Relaxed point defects in PbS3 (P21/m)

Each is one defect in a periodic cell, named by the atoms that it adds and removes. Nearby atoms may have rearranged, and its site needn't be the most stable one. Unless it was free, the lattice is the bulk crystal's, which may come from another functional.

One S vacancy (Pb12S35), loosely relaxed in r2SCAN+rVV10:
47
Lattice="4.0979 0 8.6314 11.1762 0 -1.1802 0 12.0465 0" pbc="T T T"
S 9.434 1.004 -0.981
S 7.061 3.318 -0.587
S 7.023 10.781 -0.594
S 7.311 7.052 -0.13
S 9.181 7.041 0.138
S 8.747 2.648 0.168
S 8.728 11.415 0.153
S 1.667 3 0.38
S 1.611 7.033 0.381
S 1.657 11.08 0.386
S 3.488 3.029 0.877
S 3.478 11.037 0.885
S 3.41 7.031 0.959
Pb 11.783 0.999 2.093
Pb 11.759 4.991 2.115
Pb 11.764 9.042 2.112
Pb 6.122 4.995 2.634
Pb 6.118 9.042 2.635
Pb 6.182 0.994 2.667
S 8.966 4.989 2.927
S 8.966 9.071 2.906
S 9.002 1.009 3.105
S 3.422 1.017 3.637
S 3.4 4.995 3.649
S 3.401 9.085 3.651
S 11.913 2.973 3.916
S 11.933 7.017 3.932
S 11.911 11.057 3.907
S 6.318 7.017 4.401
S 6.306 2.999 4.454
S 6.308 11.034 4.457
Pb 9.115 7.034 4.702
Pb 9.137 3.054 4.827
Pb 9.131 10.999 4.815
Pb 3.562 3.009 5.446
Pb 3.6 7.039 5.412
Pb 3.558 11.069 5.447
S 11.895 4.965 6.547
S 11.852 9.095 6.555
S 13.706 8.942 6.94
S 13.737 5.169 6.985
S 6.245 1.001 7.179
S 6.262 5.037 7.163
S 6.266 9.015 7.162
S 8.075 0.997 7.641
S 8.067 5.036 7.72
S 8.065 9.017 7.738

One S vacancy (Pb12S35, charge -2), loosely relaxed in r2SCAN+rVV10:
47
Lattice="4.0979 0 8.6314 11.1762 0 -1.1802 0 12.0465 0" pbc="T T T"
S 7.1 3.539 -0.441
S 7.86 7.351 -0.364
S 9.674 6.874 -0.019
S 8.786 2.743 0.179
S 1.708 7.044 0.176
S 8.687 11.457 0.159
S 1.551 2.926 0.282
S 6.671 11.313 0.326
S 1.535 10.987 0.417
S 3.324 3.048 0.941
S 3.37 11.005 0.885
S 3.384 7.022 1.06
Pb 11.629 0.931 2.052
Pb 11.693 4.894 2.068
Pb 11.715 9.003 2.05
Pb 6.118 9.067 2.568
Pb 6.17 1.07 2.676
Pb 6.081 4.956 2.757
S 8.941 9.039 2.938
S 8.953 4.957 3.019
S 8.927 1.021 3.177
S 3.295 1.012 3.391
S 3.368 9.101 3.63
S 3.344 4.903 3.673
S 11.884 6.939 3.824
S 11.848 2.889 3.895
S 11.857 11.014 3.882
S 6.294 7.032 4.421
S 6.278 11.032 4.423
S 6.301 3.119 4.69
Pb 9.091 7.033 4.747
Pb 9.133 3.037 4.929
Pb 9.122 10.973 4.859
Pb 3.483 2.877 5.372
Pb 3.513 7.068 5.441
Pb 3.512 11.133 5.364
S 11.926 4.978 6.502
S 14.087 9.116 6.513
S 13.829 4.892 6.727
S 12.134 8.958 6.68
S 6.472 5.092 7.035
S 6.396 8.917 7.107
S 6.175 1.018 7.192
S 13.22 0.989 7.581
S 7.998 0.869 7.688
S 8.15 9.166 7.788
S 8.156 4.872 7.88

One S vacancy (Pb12S35, charge -1, atomic moments summing to 0.7 μB), loosely relaxed in r2SCAN+rVV10:
47
Lattice="4.0979 0 8.6314 11.1762 0 -1.1802 0 12.0465 0" pbc="T T T"
S 7.672 11.453 -0.381
S 7.352 7.228 -0.282
S 9.603 11.124 -0.2
S 7.211 3.078 0.051
S 9.114 3.179 0.302
S 9.133 7.021 0.325
S 1.653 7.066 0.251
S 1.673 2.905 0.418
S 1.771 11.127 0.428
S 3.516 3.079 0.827
S 3.629 10.98 0.762
S 3.394 6.987 0.981
Pb 11.627 4.929 2.049
Pb 11.603 9.052 1.997
Pb 11.622 0.962 2.066
Pb 6.137 4.986 2.64
Pb 6.109 0.948 2.668
Pb 6.074 9.066 2.685
S 8.904 9.048 3.03
S 8.907 1.002 3.075
S 8.901 5.024 3.117
S 3.305 1.014 3.555
S 3.309 4.972 3.63
S 11.8 6.998 3.746
S 3.308 9.051 3.663
S 11.814 2.972 3.883
S 11.821 10.989 3.854
S 6.232 2.985 4.44
S 6.225 7.036 4.424
S 6.24 11.02 4.533
Pb 9.08 7.074 4.827
Pb 9.096 2.984 4.891
Pb 9.135 11.064 4.891
Pb 3.48 2.962 5.404
Pb 3.423 7.008 5.397
Pb 3.468 11.093 5.418
S 11.911 8.913 6.543
S 11.851 5.082 6.555
S 11.377 0.737 6.797
S 13.778 9.062 6.88
S 6.314 5.069 7.08
S 6.327 8.928 7.098
S 6.156 0.983 7.25
S 13.614 4.928 7.219
S 8.039 1 7.438
S 8.127 9.063 7.673
S 8.074 4.936 7.76

One S vacancy (Pb12S35, charge +2), loosely relaxed in r2SCAN+rVV10:
47
Lattice="4.0979 0 8.6314 11.1762 0 -1.1802 0 12.0465 0" pbc="T T T"
S 7.399 7.177 -0.543
S 4.069 0.925 -0.401
S 7.238 3.018 -0.251
S 7.31 10.953 -0.125
S 9.185 11.025 0.118
S 1.66 3.118 0.199
S 9.108 6.933 0.229
S 9.039 3.164 0.319
S 1.577 10.917 0.309
S 1.664 7.107 0.501
S 3.53 7.004 0.804
S 3.268 11.226 1.149
S 3.248 2.782 1.207
Pb 11.442 0.971 1.852
Pb 11.674 5.046 2.031
Pb 11.631 8.986 2.029
Pb 6.284 0.952 2.386
Pb 6.131 5.094 2.68
Pb 6.088 8.907 2.682
S 8.919 1.024 2.934
S 8.911 9.021 3.04
S 8.939 4.997 3.135
S 11.957 2.867 3.642
S 3.318 5.107 3.658
S 3.315 9.003 3.672
S 11.879 11.146 3.716
S 11.862 7.014 3.848
S 6.085 2.89 4.24
S 6.159 11.106 4.275
S 6.28 6.993 4.636
Pb 9.005 11.007 4.806
Pb 8.939 3.001 4.861
Pb 9.154 7.047 4.886
Pb 3.408 10.973 5.404
Pb 3.422 3.238 5.472
Pb 3.5 7.062 5.503
S 12.068 4.997 6.335
S 11.916 8.964 6.469
S 11.735 1.091 6.681
S 13.767 9.233 6.844
S 6.729 1.007 7.002
S 13.588 0.968 7.027
S 13.761 4.91 7.178
S 6.422 4.766 7.26
S 6.254 9.197 7.332
S 8.112 9.027 7.661
S 8.186 5.179 7.861

One S vacancy (Pb12S35), loosely relaxed in HSE06:
47
Lattice="4.0979 0 8.6314 11.1762 0 -1.1802 0 12.0465 0" pbc="T T T"
S 9.435 0.956 -0.883
S 7.168 3.325 -0.738
S 7.127 7.076 -0.133
S 1.629 7.037 -0.049
S 8.749 2.576 0.178
S 8.983 7.06 0.181
S 8.639 11.426 0.168
S 1.677 11.331 0.326
S 1.692 2.815 0.41
S 3.511 3.217 0.732
S 3.459 10.839 0.775
S 3.06 7.026 1.185
Pb 11.752 0.988 2.148
Pb 11.812 4.996 2.134
Pb 11.813 9.034 2.154
Pb 6.125 4.918 2.596
Pb 6.115 9.134 2.614
Pb 6.188 0.983 2.788
S 8.959 4.992 2.827
S 8.958 9.064 2.834
S 9.008 1.001 3.137
S 3.406 0.996 3.577
S 3.42 4.963 3.679
S 3.421 9.089 3.721
S 11.926 2.991 3.911
S 11.953 7.008 3.937
S 11.929 11.038 3.93
S 6.282 7.021 4.209
S 6.33 3.016 4.531
Pb 9.069 7.022 4.583
S 6.329 11.016 4.565
Pb 9.154 3.092 4.772
Pb 9.145 10.963 4.776
Pb 3.569 2.954 5.414
Pb 3.621 7.014 5.389
Pb 3.566 11.104 5.447
S 12.08 4.874 6.577
S 11.911 9.155 6.565
S 6.37 5.26 7.082
S 6.381 8.79 7.092
S 13.687 8.83 7.17
S 6.227 1.003 7.39
S 8.102 1.06 7.428
S 13.769 5.352 7.357
S 11.137 10.784 7.842
S 8.056 4.862 7.865
S 8.046 9.22 7.908

One S vacancy (Pb12S35, charge -2), loosely relaxed in HSE06:
47
Lattice="4.0979 0 8.6314 11.1762 0 -1.1802 0 12.0465 0" pbc="T T T"
S 7.529 8.023 -0.466
S 7.251 3.326 -0.374
S 9.041 2.451 -0.079
S 1.447 2.556 0.013
S 9.118 7.017 0.096
S 8.615 11.332 0.141
S 6.621 11.417 0.406
S 1.55 10.858 0.526
S 3.421 10.899 0.752
S 3.056 3.149 0.914
S 2.674 7.067 1.26
Pb 11.812 4.871 2.05
Pb 11.806 8.996 2.05
Pb 11.687 0.942 2.086
Pb 6.181 9.109 2.625
Pb 6.262 1.077 2.83
Pb 6.161 4.912 2.765
S 8.998 9.011 2.874
S 9.03 4.917 2.959
S 9.024 1.003 3.225
S 3.353 1.07 3.297
S 3.424 9.104 3.638
S 3.431 4.937 3.659
S 11.941 6.896 3.779
S 11.948 2.908 3.895
S 11.941 11.019 3.876
S 6.332 7.01 4.36
S 6.378 11.028 4.538
Pb 9.123 7.001 4.652
S 6.42 3.184 4.773
Pb 9.244 10.913 4.823
Pb 9.231 3.059 4.894
Pb 3.569 2.872 5.279
Pb 3.557 11.161 5.336
Pb 3.494 7.096 5.431
S 12.163 9.106 6.412
S 14.153 9.294 6.496
S 11.727 4.8 6.793
S 6.609 5.3 7.033
S 6.596 8.788 7.034
S 6.211 0.97 7.235
S 13.515 5.533 7.24
S 13.202 0.725 7.436
S 8.021 0.632 7.728
S 8.216 9.206 7.951
S 8.01 4.671 8.198
S 5.748 7.058 8.293

One Pb vacancy (Pb15S48), relaxed in r2SCAN+rVV10:
63
Lattice="1.4903 -8.031 -9.2215 -1.4903 -8.031 9.2215 -6.7055 0 -26.4842" pbc="T T T"
S -4.601 -9.026 -30.611
S -5.033 -5.53 -26.914
S -5.664 -9.304 -25.605
S -3.711 -8.861 -25.583
Pb -6.123 -11.132 -23.532
Pb -6.212 -6.929 -23.453
Pb -6.288 -2.999 -23.216
S -3.515 -11.107 -22.907
S -3.467 -7.013 -22.861
S -5.783 -15.418 -22.618
S -6.222 -9.051 -21.805
S -6.199 -5.031 -21.444
Pb -3.421 -9.08 -21.116
Pb -3.402 -5.074 -21.021
S -5.331 -14.802 -19.123
S -5.427 -11.075 -19.059
S -5.609 -7.29 -18.996
S -5.791 -3.098 -18.768
S -4.132 -7.002 -17.79
S -4.318 -2.27 -17.794
S -6.808 -8.944 -17.738
S -4.317 -11.114 -17.502
S -1.121 -9.18 -17.305
S -6.512 -4.743 -17.344
S -4.931 -5.317 -16.389
S -5.302 -13.034 -16.305
S -5.654 -9.21 -16.247
Pb -2.104 -7.071 -14.698
Pb -2.168 -11.061 -14.618
S -4.974 -11.117 -13.591
S -5.19 -7.133 -13.364
S -2.064 -13.073 -12.825
S -2.081 -8.987 -12.829
S -2.167 -5.126 -12.845
Pb -4.616 -9.252 -11.669
Pb -4.692 -5.003 -11.65
S -1.158 -10.828 -10.312
S -0.882 -7.122 -10.162
S -2.129 -14.928 -10.014
S -2.101 -3.298 -9.874
S -4.967 -6.761 -9.181
S -2.239 -8.963 -9.134
S 0.284 -6.859 -8.653
S -2.665 -13.141 -8.476
S -2.473 -5.037 -8.16
S -0.962 -12.873 -7.615
S -1.357 -9.036 -7.453
S -0.699 -5.17 -7.428
Pb -3.571 -7.128 -5.368
Pb -3.696 -11.035 -5.346
S -0.928 -15.021 -5.128
S -0.873 -3.089 -5.054
S -0.864 -11.037 -4.811
S -0.786 -7.1 -4.835
S -3.57 -9.086 -3.47
Pb -0.587 -1.028 -3.383
Pb -0.69 -13.126 -3.186
Pb -0.892 -5.043 -3.181
Pb -0.782 -9.041 -2.994
S -1.73 -11.03 -0.376
S -1.798 -7.225 -0.307
S -1.38 -3.284 0.283
S -2.221 -9.043 1.376

One interstitial H atom (HPb12S36, charge +1), loosely relaxed in r2SCAN+rVV10:
49
Lattice="4.0979 0 8.6314 11.1762 0 -1.1802 0 12.0465 0" pbc="T T T"
S 7.204 2.962 -0.357
S 7.306 7.215 -0.378
S 7.287 11.006 -0.114
S 9.145 11.1 0.221
S 1.814 3.097 0.259
S 9.033 6.928 0.348
S 8.912 3.118 0.441
S 1.745 7.084 0.441
S 1.709 11.083 0.491
S 3.646 3.068 0.771
S 3.589 6.988 0.842
S 3.566 11.058 0.848
Pb 11.52 0.995 2.042
Pb 11.68 5.035 2.069
Pb 11.675 9.038 2.058
H 3.401 1.764 2.442
Pb 6.203 0.941 2.662
Pb 6.137 5.021 2.678
Pb 6.097 8.978 2.678
S 8.906 9.058 2.989
S 8.885 1.022 3.082
S 8.91 5.048 3.132
S 3.203 1.079 3.588
S 3.311 5.002 3.631
S 3.331 8.969 3.648
S 11.783 2.999 3.829
S 11.838 7.028 3.858
S 11.875 11.071 3.861
S 6.202 2.979 4.434
S 6.251 6.995 4.521
S 6.247 11.004 4.479
Pb 9.101 7.096 4.845
Pb 9.121 11.004 4.825
Pb 9.042 3.047 4.9
Pb 3.534 10.877 5.445
Pb 3.435 3.081 5.454
Pb 3.49 6.966 5.464
S 12.124 4.981 6.411
S 11.906 1.118 6.594
S 11.921 8.982 6.608
S 13.776 9.167 6.988
S 13.712 0.937 7.137
S 6.324 1.008 7.148
S 6.375 5.022 7.106
S 6.221 8.999 7.275
S 13.753 5.015 7.369
S 8.145 0.916 7.633
S 8.187 5.186 7.605
S 8.076 9.1 7.608

One interstitial H atom (HPb12S36, charge -1), loosely relaxed in r2SCAN+rVV10:
49
Lattice="4.0979 0 8.6314 11.1762 0 -1.1802 0 12.0465 0" pbc="T T T"
S 7.154 11.139 -0.383
S 7.111 6.829 -0.33
S 7.244 2.986 -0.169
S 1.977 2.664 0.192
S 9.091 2.946 0.244
S 1.128 10.402 0.195
S 1.523 6.696 0.421
S 8.862 7.043 0.365
S 8.865 10.915 0.399
S 3.755 3.133 0.674
S 3.335 7.018 0.91
S 2.658 11.366 1.052
Pb 11.803 1.029 2.074
Pb 11.82 4.887 2.128
Pb 11.758 8.898 2.061
H 2.917 10.444 2.054
Pb 6.254 1.027 2.586
Pb 6.185 5.092 2.594
Pb 6.223 9.064 2.613
S 9.038 5.078 2.877
S 9.077 1.01 3.047
S 9.047 9.024 3.009
S 3.504 1.024 3.585
S 3.47 9.038 3.616
S 3.477 5.038 3.655
S 11.998 10.991 3.745
S 11.997 6.922 3.885
S 12.052 2.928 3.977
S 6.432 3.076 4.341
S 6.393 7.099 4.416
S 6.414 11.06 4.392
Pb 9.197 3.044 4.829
Pb 9.191 6.971 4.756
Pb 9.2 11.056 4.831
Pb 3.739 2.996 5.419
Pb 3.644 7.023 5.435
Pb 3.618 11.08 5.392
S 11.872 9.04 6.446
S 11.9 0.901 6.557
S 11.849 4.997 6.578
S 13.683 4.945 7.044
S 13.709 1.024 7.112
S 6.436 1.122 7.104
S 8.403 1.102 7.088
S 6.165 5.073 7.168
S 13.57 8.939 7.276
S 6.203 9.129 7.282
S 8.031 5.03 7.524
S 7.972 8.78 7.962

One interstitial H atom (HPb12S36, atomic moments summing to 0.7 μB), loosely relaxed in r2SCAN+rVV10:
49
Lattice="4.0979 0 8.6314 11.1762 0 -1.1802 0 12.0465 0" pbc="T T T"
S 7.191 11.125 -0.381
S 7.161 6.876 -0.3
S 7.265 3.005 -0.178
S 1.305 10.467 0.016
S 9.112 2.946 0.224
S 1.875 2.788 0.294
S 1.589 6.686 0.309
S 8.931 7.067 0.344
S 8.914 10.927 0.375
S 3.694 3.043 0.753
S 3.364 7.004 0.933
S 2.738 11.387 1.078
Pb 11.772 1.005 2.045
Pb 11.709 8.931 2.037
Pb 11.773 4.914 2.07
H 2.961 10.433 2.061
Pb 6.197 1.008 2.605
Pb 6.165 5.059 2.636
Pb 6.199 9.051 2.631
S 8.986 5.026 2.917
S 9.007 0.984 3.016
S 9.009 9.002 3.055
S 3.444 1.022 3.618
S 3.421 5.04 3.62
S 3.411 9.051 3.613
S 11.931 6.943 3.846
S 11.927 10.981 3.768
S 11.969 2.952 3.933
S 6.375 3.04 4.411
S 6.345 7.063 4.445
S 6.345 11.058 4.422
Pb 9.194 3.02 4.767
Pb 9.173 6.957 4.796
Pb 9.166 11.034 4.828
Pb 3.629 3.023 5.406
Pb 3.578 7.024 5.422
Pb 3.55 11.069 5.415
S 11.906 9.016 6.443
S 11.895 0.886 6.544
S 11.828 5.016 6.592
S 6.485 1.206 6.95
S 13.666 4.957 7.033
S 13.703 1.044 7.089
S 6.331 5.033 7.147
S 8.376 1.216 7.243
S 6.464 9.147 7.204
S 13.608 8.952 7.258
S 8.162 4.908 7.62
S 8.145 8.725 8.058

One interstitial Ag atom (AgPb12S36, charge +1), loosely relaxed in r2SCAN+rVV10:
49
Lattice="4.0979 0 8.6314 11.1762 0 -1.1802 0 12.0465 0" pbc="T T T"
S 7.27 11.14 -0.153
S 7.235 6.947 -0.052
S 3.995 0.809 -0.021
S 7.317 3.013 0.031
S 9.196 3.013 0.213
S 3.962 5.113 0.188
S 9.09 7.109 0.281
S 9.088 10.978 0.334
S 2.284 3.118 0.935
S 2.545 11.277 0.966
S 2.399 6.785 1.054
Ag 3.865 8.944 1.283
Pb 11.715 1.015 2.013
Pb 11.683 5.006 2.049
Pb 11.757 9.029 2.069
Pb 6.291 0.995 2.714
Pb 6.31 5.007 2.731
Pb 6.484 9.041 2.745
S 9.059 1.001 3.049
S 9.052 5.028 3.07
S 9.137 9.05 3.179
S 3.445 5.044 3.431
S 3.451 1.002 3.451
S 3.421 9.054 3.673
S 11.945 2.993 3.834
S 11.963 7.015 3.842
S 11.955 11.064 3.817
S 6.392 2.981 4.528
S 6.413 7.051 4.523
S 6.409 11.014 4.538
Pb 9.27 3.007 4.859
Pb 9.307 6.977 4.913
Pb 9.301 11.121 4.901
Pb 3.527 3.024 5.246
Pb 3.566 6.911 5.331
Pb 3.562 11.184 5.35
S 11.701 9.056 6.616
S 11.727 0.942 6.715
S 11.622 5.028 6.779
S 6.404 9.027 6.913
S 13.59 1.072 7.008
S 7.173 1.205 6.978
S 7.41 5.023 7.042
S 13.499 4.977 6.971
S 13.512 8.978 7.134
S 8.236 9.021 7.524
S 5.752 3.001 7.781
S 5.398 7.04 8.126
S 5.386 10.886 8.181

One interstitial Ag atom (AgPb12S36, charge -1), relaxed in r2SCAN+rVV10:
49
Lattice="4.0979 0 8.6314 11.1762 0 -1.1802 0 12.0465 0" pbc="T T T"
S 4.571 8.468 -0.399
S 7.261 3.009 -0.223
S 1.354 3.129 -0.09
S 7.462 7.074 -0.128
S 7.25 11.054 -0.093
S 9.088 3.038 0.261
S 9.289 6.963 0.35
S 9.097 11.094 0.303
S 1.622 6.983 0.443
S 3.527 6.885 0.756
S 1.305 11.235 0.789
S 3.296 11.341 0.926
S 2.827 2.943 1.099
Pb 11.604 4.986 2.147
Pb 11.638 9.035 2.065
Pb 11.673 1.069 2.156
Pb 6.019 0.958 2.618
Pb 6.068 5.018 2.553
Pb 6.107 9.008 2.666
S 8.827 1.049 2.966
S 8.839 4.975 3.043
S 8.902 9.076 3.078
S 3.299 9.076 3.536
S 3.272 5.068 3.608
S 3.287 1.064 3.76
S 11.816 7.025 3.884
S 11.835 11.033 3.895
S 11.791 3.068 4.046
S 6.148 3.019 4.33
S 6.21 6.935 4.418
S 6.234 11.027 4.448
Pb 8.922 2.992 4.83
Pb 9.1 11.117 4.829
Pb 9.01 7.038 4.87
Pb 3.454 7.091 5.366
Pb 3.503 11.021 5.435
Pb 3.436 3.103 5.461
S 11.933 5.074 6.532
S 11.78 1 6.613
S 11.872 8.921 6.708
S 7.495 9.055 6.735
S 6.487 1.096 6.903
S 13.619 0.946 7.041
S 6.208 4.861 7.061
S 13.726 4.952 7.107
S 13.716 9.144 7.118
S 8.023 4.97 7.625
Ag 5.329 9.26 7.901
S 7.917 0.868 8.143

One interstitial Ag atom (AgPb12S36, atomic moments summing to 0.7 μB), loosely relaxed in r2SCAN+rVV10:
49
Lattice="4.0979 0 8.6314 11.1762 0 -1.1802 0 12.0465 0" pbc="T T T"
S 9.67 9.047 -0.995
S 7.21 6.879 -0.477
S 4.22 8.697 -0.379
S 7.188 11.19 -0.399
S 7.225 2.916 -0.203
S 1.503 3.03 -0.061
S 9.061 3.013 0.253
S 1.479 6.852 0.398
S 8.861 11.02 0.476
S 8.781 7.022 0.574
S 1.383 11.271 0.709
S 3.339 6.986 0.866
S 3.303 11.33 1.02
S 3.001 2.991 1.094
Pb 11.66 4.958 2.096
Pb 11.696 9.042 2.066
Pb 11.732 1.066 2.164
Pb 6.064 5.011 2.526
Pb 6.049 0.99 2.632
Pb 6.16 9.046 2.621
S 8.891 1.033 2.98
S 8.884 5.009 2.997
S 8.934 9.078 3.118
S 3.338 9.087 3.533
S 3.312 5.074 3.568
S 3.347 1.044 3.779
S 11.832 7.008 3.819
S 11.853 11.032 3.883
S 11.854 3.052 4.041
S 6.229 3.044 4.346
S 6.238 6.976 4.351
S 6.257 11.035 4.438
Pb 9.013 3.015 4.812
Pb 9.046 7.011 4.837
Pb 9.086 11.103 4.86
Pb 3.487 7.08 5.346
Pb 3.524 11.002 5.444
Pb 3.508 3.121 5.451
S 12.284 8.994 6.434
S 12.044 5.131 6.532
S 11.919 0.932 6.566
S 7.088 9.02 6.757
S 13.748 1.041 7.049
S 6.466 1.108 6.99
S 6.342 4.889 7.06
S 13.776 4.844 7.262
S 8.106 5.04 7.739
Ag 4.911 9.23 7.855
S 8.043 0.825 8.023

One interstitial Mg atom (MgPb12S36, charge +2), loosely relaxed in r2SCAN+rVV10:
49
Lattice="4.0979 0 8.6314 11.1762 0 -1.1802 0 12.0465 0" pbc="T T T"
S 7.22 11.055 -0.324
S 7.193 3.135 -0.229
S 7.22 6.973 -0.186
S 9.017 2.951 0.233
S 9.065 7.091 0.199
S 1.816 11.015 0.306
S 1.735 2.973 0.384
S 1.746 7.092 0.351
S 8.946 11.059 0.438
S 3.755 11.044 0.509
S 3.538 3.065 0.932
S 3.545 6.972 0.91
Pb 11.321 1.244 2.052
Pb 11.721 5.004 2.106
Pb 11.33 8.765 2.054
Pb 6.064 0.998 2.638
Pb 6.074 9.026 2.645
Pb 6.082 5.022 2.664
Mg 2.364 11.049 2.763
S 8.885 5.03 2.985
S 8.877 1.059 3.142
S 8.885 9.001 3.131
S 11.922 11.035 3.485
S 3.402 0.963 3.642
S 3.408 9.1 3.641
S 3.321 5.033 3.708
S 11.82 3.029 3.942
S 11.819 6.983 3.949
S 6.219 2.998 4.439
S 6.219 7.035 4.464
S 6.349 11.04 4.485
Pb 9.018 3.114 4.878
Pb 9.021 6.944 4.872
Pb 9.166 11.048 4.858
Pb 3.458 3.034 5.476
Pb 3.45 7.027 5.476
Pb 3.752 11.054 5.578
S 11.904 0.886 6.511
S 11.865 9.161 6.517
S 11.751 5 6.646
S 13.616 5.04 6.95
S 6.294 1.197 7.126
S 6.374 4.991 7.133
S 6.311 8.794 7.088
S 13.658 1.076 7.197
S 13.638 8.975 7.159
S 8.13 1.061 7.524
S 8.153 8.913 7.456
S 8.142 5.003 7.786

One interstitial Mg atom (MgPb12S36), loosely relaxed in r2SCAN+rVV10:
49
Lattice="4.0979 0 8.6314 11.1762 0 -1.1802 0 12.0465 0" pbc="T T T"
S 7.22 3.037 -0.171
S 7.216 11.028 -0.143
S 7.197 6.972 -0.032
S 9.072 6.985 0.211
S 9.035 3.001 0.339
S 1.663 3.036 0.352
S 9.03 11.052 0.385
S 3.495 2.974 0.84
Mg 3.272 8.963 1.037
S 2.704 11.408 1.173
S 2.296 6.766 1.267
Pb 11.865 1.041 2.075
Pb 11.852 4.957 2.092
Pb 11.691 9.019 2.052
Pb 6.433 8.991 2.643
Pb 6.305 1.037 2.656
Pb 6.277 4.995 2.753
S 9.117 1.053 2.987
S 9.094 5.025 3.045
S 9.12 9.025 3.12
S 3.516 9.024 3.453
S 3.553 1.053 3.663
S 3.524 4.916 3.7
S 12.005 7.04 3.834
S 12.035 11.029 3.815
S 12.075 2.951 3.962
S 6.465 11.031 4.368
S 6.444 7.047 4.503
S 6.488 2.966 4.554
Pb 9.336 3.021 4.829
Pb 9.27 11.123 4.847
Pb 9.259 6.977 4.914
Pb 3.614 7.025 5.345
Pb 3.628 11.03 5.314
Pb 3.666 2.977 5.549
S 11.803 0.971 6.635
S 11.643 4.939 6.674
S 11.69 9.068 6.686
S 6.735 1.026 6.865
S 13.505 5.052 6.977
S 6.286 4.976 7.112
S 13.534 8.939 7.082
S 13.612 0.98 7.169
S 6.106 9.371 7.319
S 8.114 9.165 7.377
S 8.121 5.011 7.64
S 8.319 1.246 7.9
S 5.622 11.295 8.237
S 5.231 6.504 8.298

One interstitial Mg atom (MgPb12S36, charge +1, atomic moments summing to 0.7 μB), loosely relaxed in r2SCAN+rVV10:
49
Lattice="4.0979 0 8.6314 11.1762 0 -1.1802 0 12.0465 0" pbc="T T T"
S 7.197 11.042 -0.51
S 7.154 3.133 -0.295
S 7.169 6.959 -0.27
S 8.985 7.115 0.243
S 8.95 2.905 0.273
S 1.609 2.917 0.377
S 1.601 7.077 0.392
S 1.769 10.977 0.353
S 3.747 10.976 0.471
S 8.785 11.036 0.513
S 3.404 3.103 0.94
S 3.38 6.904 1.005
Pb 11.397 1.231 2.082
Pb 11.394 8.754 2.106
Pb 11.779 5.005 2.153
Pb 6.14 0.969 2.593
Pb 6.091 5.059 2.556
Pb 6.117 9.046 2.627
Mg 2.469 10.998 2.702
S 8.92 5.084 2.841
S 8.955 1.04 3.211
S 8.952 9.027 3.196
S 12.015 11.028 3.466
S 3.472 0.953 3.603
S 3.386 5.026 3.73
S 3.476 9.061 3.682
S 11.9 3.013 3.981
S 11.898 6.973 4.013
S 6.275 3.041 4.308
S 6.268 7.018 4.393
S 6.37 11.037 4.501
Pb 9.02 3.188 4.84
Pb 9.015 6.905 4.854
Pb 9.084 11.058 4.981
Pb 3.576 3.008 5.462
Pb 3.551 7.001 5.511
Pb 3.714 11.068 5.593
S 12.012 9.189 6.449
S 12.012 0.848 6.453
S 11.795 5.002 6.634
S 13.653 5.025 6.995
S 6.144 1.349 7.102
S 6.291 5.024 7.121
S 6.182 8.761 7.208
S 13.716 8.941 7.25
S 13.696 1.111 7.288
S 8.044 1.321 7.286
S 8.045 8.849 7.528
S 8.009 4.999 7.901

One interstitial Cu atom (CuPb12S36, charge +1), loosely relaxed in r2SCAN+rVV10:
49
Lattice="4.0979 0 8.6314 11.1762 0 -1.1802 0 12.0465 0" pbc="T T T"
S 7.361 3.042 -0.165
S 7.322 7.013 -0.079
S 7.33 11.09 -0.144
S 1.441 3.031 0.242
S 9.185 7.034 0.239
S 9.201 2.992 0.252
S 9.17 11.047 0.28
S 3.233 2.993 0.854
S 2.75 11.177 1.117
S 2.755 6.883 1.166
Cu 3.57 9.017 1.343
Pb 11.721 1.017 2.065
Pb 11.71 4.995 2.075
Pb 11.674 9.016 2.063
Pb 6.385 9.023 2.614
Pb 6.232 1.031 2.685
Pb 6.21 4.972 2.676
S 9.015 1.002 3.076
S 9.008 5.004 3.064
S 9.047 9.026 3.121
S 3.427 1.071 3.602
S 3.424 4.994 3.601
S 3.402 9.061 3.566
S 11.914 11.029 3.847
S 11.939 3 3.885
S 11.92 7.021 3.871
S 6.349 7.032 4.405
S 6.343 11.008 4.41
S 6.376 2.994 4.542
Pb 9.243 3.01 4.869
Pb 9.196 6.968 4.883
Pb 9.196 11.076 4.883
Pb 3.568 3.033 5.446
Pb 3.524 6.997 5.355
Pb 3.505 11.115 5.352
S 11.855 0.979 6.619
S 11.802 4.985 6.666
S 11.794 9.038 6.653
S 6.54 0.928 6.931
S 6.544 9.081 6.919
S 13.696 0.996 7.032
S 6.434 5.126 7.005
S 13.659 5.062 6.996
S 13.636 9.011 7.051
S 8.119 4.886 7.837
S 8.229 9.025 7.839
S 8.141 1.172 7.913
S 5.539 11.115 8.345
S 5.504 6.897 8.424

One interstitial Cu atom (CuPb12S36, charge +3), loosely relaxed in r2SCAN+rVV10:
49
Lattice="4.0979 0 8.6314 11.1762 0 -1.1802 0 12.0465 0" pbc="T T T"
S 7.038 11.037 -0.669
S 7.112 6.829 -0.301
S 7.092 3.206 -0.19
S 8.909 7.183 0.22
S 1.425 11.312 0.196
S 8.919 2.905 0.254
S 1.583 6.891 0.317
S 8.454 10.989 0.594
S 1.685 3.162 0.663
S 3.42 7.164 0.698
S 3.556 3.068 0.86
S 3.163 10.847 0.917
Pb 11.462 8.891 1.938
Pb 11.53 1.202 1.989
Pb 11.757 5.002 2.109
Pb 6.226 1.049 2.426
Pb 6.308 8.991 2.627
Pb 6.165 4.992 2.76
S 8.947 5.104 3.017
Cu 2.606 11.012 3.036
S 9.012 1.018 3.099
S 9.068 9.045 3.272
S 12.153 11.034 3.431
S 3.53 0.943 3.502
S 3.435 5.089 3.688
S 3.607 9.066 3.728
S 11.911 3.016 3.926
S 11.949 7.069 3.862
S 6.444 11.11 4.273
S 6.292 2.927 4.386
Pb 9.097 3.087 4.848
S 6.429 7.266 4.839
Pb 9.363 6.934 4.957
Pb 9.086 11.134 4.952
Pb 3.49 3.003 5.399
Pb 3.432 7.018 5.552
Pb 3.972 11.089 5.561
S 11.938 9.23 6.404
S 11.928 0.811 6.483
S 6.408 8.61 6.489
S 11.757 5.021 6.659
S 13.632 4.953 6.927
S 6.04 4.959 7.312
S 13.591 8.909 7.294
S 6.107 1.05 7.359
S 13.585 1.152 7.359
S 7.918 4.919 7.492
S 8.083 8.642 7.471
S 7.97 1.216 7.708
